Relaxed structures from a DFT study of the etch step *GaCl2 + *N + HF(g) + HF(g) → *GaCl2-F + *N-H + HF(g) (HF splitting its H-F bond over GaCl2 and N, with a second HF as the proton's relay) on GaN(0001), with three Cl for every four top Ga atoms

They can include metastable forms and reference structures, such as a clean host or a free molecule. Learned potentials proposed many of the starting structures, and made any amorphous part.

A slab (Cl9FGa48H10N48), relaxed in r2SCAN+rVV10 with the first 57 atoms held:
116
Lattice="11.0056 0 0 -5.5028 9.5311 0 0 0 27.5" pbc="T T F"
H 1.829 0.009 6
H -0.906 1.589 6
H 1.829 3.167 6
H 7.332 3.187 6
H 4.597 4.766 6
H 7.332 6.345 6
H 1.829 6.364 6
H -0.906 7.943 6
H 1.829 9.522 6
N 7.339 0.003 7.02
N 4.586 1.589 6.954
N 10.085 1.589 7.02
N 1.836 3.18 7.02
N 7.339 3.174 7.02
N -0.917 4.766 6.954
N 4.582 4.766 7.02
N -3.667 6.357 7.02
N 1.836 6.351 7.02
N -0.921 7.943 7.02
N 4.586 7.943 6.954
N -3.667 9.528 7.02
Ga 3.708 0.068 7.603
Ga 0.917 1.589 7.639
Ga 6.341 1.589 7.603
Ga 3.708 3.109 7.603
Ga -1.795 3.245 7.603
Ga 0.838 4.766 7.603
Ga 6.42 4.766 7.639
Ga -1.795 6.286 7.603
Ga 3.708 6.422 7.603
Ga 0.917 7.943 7.639
Ga 6.341 7.943 7.603
Ga 3.708 9.463 7.603
N 3.668 0 9.56
N 9.171 0 9.56
N 0.917 1.589 9.56
N 6.42 1.589 9.56
N -1.834 3.177 9.56
N 3.668 3.177 9.56
N 0.917 4.766 9.56
N 6.42 4.766 9.56
N -1.834 6.354 9.56
N 3.668 6.354 9.56
N -4.586 7.943 9.56
N 0.917 7.943 9.56
Ga 1.834 0 10.198
Ga 7.337 0 10.198
Ga -0.917 1.589 10.198
Ga 4.586 1.589 10.198
Ga 1.834 3.177 10.198
Ga 7.337 3.177 10.198
Ga -0.917 4.766 10.198
Ga 4.586 4.766 10.198
Ga -3.669 6.354 10.198
Ga 1.834 6.354 10.198
Ga -0.917 7.943 10.198
Ga 4.586 7.943 10.198
N 7.349 3.168 12.133
N 4.578 4.741 12.147
N -0.965 4.78 12.116
N 1.823 6.349 12.115
N 7.313 6.363 12.117
N 4.567 7.936 12.134
N -0.903 7.956 12.128
N 1.854 9.514 12.133
N 1.83 0.003 12.17
N -0.874 1.611 12.169
N 4.599 1.591 12.16
N 1.849 3.181 12.185
Ga 0.867 4.78 12.697
Ga 3.681 0 12.799
Ga 9.196 0.018 12.778
Ga 6.452 1.572 12.782
Ga -1.835 3.189 12.817
Ga 6.427 4.761 12.766
Ga 3.653 6.334 12.757
Ga -1.864 6.39 12.764
Ga 0.926 7.931 12.782
Ga 6.391 7.931 12.791
Ga 0.956 1.599 12.872
Ga 3.688 3.159 12.866
N 0.683 4.869 14.611
N 9.239 0.03 14.714
N 6.563 1.519 14.711
N 6.435 4.757 14.666
N 3.61 6.29 14.688
N -1.924 6.48 14.663
N 0.956 7.871 14.721
N 6.325 7.906 14.735
N -1.798 9.53 14.741
N -1.822 3.2 14.778
N 1.018 1.577 14.899
N 3.825 3.099 14.874
H 0.962 3.926 14.857
Ga -0.884 1.622 15.42
Ga 7.336 3.214 15.421
Ga 4.655 4.794 15.382
Ga -1.141 4.912 15.434
Ga 1.802 6.248 15.374
Ga -0.873 7.928 15.422
Ga 4.494 7.883 15.36
Ga -3.615 9.376 15.39
Ga 1.904 9.428 15.37
Ga 4.803 1.469 15.451
Ga 7.302 6.332 15.475
Ga 2.257 2.715 15.914
F -2.767 4.937 16.642
Cl 2.316 4.667 17.173
Cl 5.345 6.018 17.22
Cl -0.297 6.24 17.22
Cl 2.996 8.24 17.218
Cl -0.037 9.442 17.186
Cl -3.178 8.042 17.258
Cl 6.243 2.918 17.366
Cl -0.905 1.859 17.581
Cl 2.751 1.579 17.695
